Relaxed surfaces of TeBiLaO2 (I4mm)

Miller indices refer to the conventional cell with roughly a = 4.0 Å, c = 12.8 Å. A slab's termination, or an adsorbate's site, needn't be the most stable one. Unless it was free, the lattice is the bulk crystal's, which may come from another functional.

A (001) slab (4 Bi, 4 La, 8 O and 4 Te atoms), relaxed in r2SCAN+rVV10 with the first 6 atoms held:
20
Lattice="5.7323 0 0 0 5.7323 0 0 0 28.4057" pbc="T T F"
Bi 0 0 12.164
Bi 2.866 2.866 12.164
Te 2.866 0 14.203
Te 0 2.866 14.203
La 0 0 16.135
La 2.866 2.866 16.135
Te 0 0 7.963
La 2.866 0 9.759
La 0 2.866 9.759
O 1.476 1.476 10.973
O 4.257 1.476 10.973
O 1.476 4.257 10.973
O 4.257 4.257 10.973
O 1.405 1.405 17.364
O 4.327 1.405 17.364
O 1.405 4.327 17.364
O 4.327 4.327 17.364
Bi 2.866 0 18.554
Bi 0 2.866 18.554
Te 2.866 2.866 20.346

A (100) slab (6 Bi, 6 La, 12 O and 6 Te atoms), relaxed in r2SCAN+rVV10:
30
Lattice="4.0534 0 0 0 12.7657 0 0 0 25.7734" pbc="T T F"
O 2.027 9.709 7.662
La 0 8.686 7.77
O 2.027 3.274 7.93
Te 0 12.763 7.888
Bi 0 4.291 8.053
Te 2.027 6.499 9.376
Bi 2.027 11.069 9.42
O 0 9.621 9.716
La 2.027 1.99 9.884
O 0 3.301 9.904
La 0 8.486 11.773
O 2.027 3.31 11.903
O 2.027 9.652 11.917
Te 0 0.103 12.025
Bi 0 4.44 12.078
Te 2.027 6.485 13.748
Bi 2.027 10.823 13.695
O 0 3.269 13.856
O 0 9.693 13.87
La 2.027 2.103 14.001
La 0 8.373 15.889
O 2.027 9.684 15.869
O 2.027 3.238 16.057
Te 0 0.116 16.397
Bi 0 4.686 16.354
Bi 2.027 10.674 17.72
O 0 9.656 17.844
Te 2.027 6.38 17.885
La 2.027 2.303 18.004
O 0 3.326 18.111

A (001) slab (2 Bi, 2 La, 4 O and 2 Te atoms), relaxed in r2SCAN+rVV10 with the first 4 atoms held:
10
Lattice="4.0534 0 0 0 4.0534 0 0 0 26.367" pbc="T T F"
O 2.027 0 11.034
O 0 2.027 11.034
Bi 0 0 12.164
Te 2.027 2.027 14.203
Te 0 0 7.828
La 2.027 2.027 9.649
La 0 0 15.963
O 2.027 0 17.392
O 0 2.027 17.392
Bi 2.027 2.027 18.342

A (103) slab (5 Bi, 5 La, 10 O and 5 Te atoms), relaxed in r2SCAN+rVV10 with the first 7 atoms held:
25
Lattice="4.0534 0 0 -2.0267 8.8152 0 0 0 28.8472" pbc="T T F"
O 2.027 7.028 12.222
O 0 5.63 13.69
La 0 3.304 14.273
Te 2.027 0.507 14.408
Bi 2.027 6.449 14.47
O 2.027 4.232 15.157
O 0 2.834 16.625
O 2.027 2.293 7.888
La 2.027 0.049 8.523
Te 2.024 6.215 8.52
Bi 0.001 3.082 8.728
O 0 0.983 9.365
O 0 8.452 10.835
La 0 6.094 11.294
Te 2.026 3.325 11.383
Bi 0 0.371 11.68
La 0.001 0.54 17.195
Te -0.001 6.577 17.337
Bi 2.027 3.697 17.527
O 2.027 1.427 18.12
O 0.001 0.124 19.554
Te 0 3.785 20.187
La 2.027 6.619 20.176
Bi 2.028 0.924 20.266
O 0.001 7.554 20.851

A (105) slab (12 Bi, 12 La, 24 O and 12 Te atoms), relaxed in r2SCAN+rVV10 with the first 22 atoms held:
60
Lattice="8.1068 0 0 -2.0267 11.9761 0 0 0 28.6018" pbc="T T F"
Te 2.027 5.175 12.141
Te 6.08 5.175 12.141
La 0 7.92 12.695
La 4.053 7.92 12.695
O 0 10.318 12.699
O 4.053 10.318 12.699
Bi 2.027 10.92 13.656
Bi 6.08 10.92 13.656
O 2.027 8.603 13.78
O 6.08 8.603 13.78
Te 2.027 1.745 14.301
Te 6.08 1.745 14.301
La 0 4.49 14.855
La 4.053 4.49 14.855
O 0 6.888 14.86
O 4.053 6.888 14.86
Bi 2.027 7.49 15.816
Bi 6.08 7.49 15.816
O 2.027 5.173 15.94
O 6.08 5.173 15.94
Te 0 10.292 16.461
Te 4.053 10.292 16.461
Te 0.099 0.323 7.802
O 1.782 5.098 8.159
La 2.052 2.915 8.515
O 6.345 5.234 8.45
La 6.325 2.893 8.569
O 4.181 3.068 9.335
Bi 0.399 5.815 9.501
Bi 4.741 6.022 9.55
O 0.108 3.538 9.704
Te 6.105 8.578 9.907
Te 2.063 8.683 9.936
La 0.003 11.27 10.506
La 4.14 11.261 10.502
O 2.066 1.703 10.583
O 6.186 1.695 10.577
O 4.095 0.032 11.43
Bi 4.149 2.244 11.498
Bi 0.127 2.237 11.65
O -1.983 11.938 11.607
O 3.845 3.384 16.939
O 0.042 3.48 16.993
La 0.016 1.1 17.092
La 4.05 1.081 17.092
Bi 2.151 4.286 17.973
O 2.025 1.558 18.219
O 6.079 1.554 18.175
Bi 6.487 4.316 18.263
Te -0.026 6.811 18.533
Te 3.996 6.775 18.615
La 6.052 9.494 19.188
La 2.068 9.626 19.228
O 6.082 11.894 19.223
O 4.033 0.019 19.279
Bi 1.981 0.498 20.094
Bi 6.2 0.606 20.096
O 4.088 10.227 20.084
O -0.032 10.259 20.074
Te -0.19 3.265 20.695

A (116) slab (6 Bi, 6 La, 12 O and 6 Te atoms), relaxed in r2SCAN+rVV10 with the first 10 atoms held:
30
Lattice="5.7323 0 0 0 10.7087 0 0 0 24.4104" pbc="T T F"
La 0 0.418 11.237
O 1.433 2.333 11.412
O 4.299 2.333 11.412
Te 0 7.674 11.394
Bi 0 4.158 11.465
La 2.866 8.826 12.945
O 1.433 0.032 13.12
O 4.299 0.032 13.12
Te 2.866 5.373 13.102
Bi 2.866 1.856 13.174
Te 0 1.761 7.887
La 0 5.026 7.899
O 1.399 6.914 8.07
O 4.334 6.914 8.07
Bi 0 8.517 8.493
La 2.866 2.641 9.534
O 1.475 4.628 9.613
O 4.258 4.628 9.613
Bi 2.866 6.48 9.689
Te 2.866 9.949 9.679
Te 0 3.042 14.695
La 0 6.499 14.779
O 1.455 8.39 14.841
O 4.277 8.39 14.841
Bi 0 10.562 14.928
La 2.866 4.271 16.219
Te 2.866 0.801 16.447
O 1.535 6.048 16.43
O 4.197 6.048 16.43
Bi 2.866 7.867 16.439
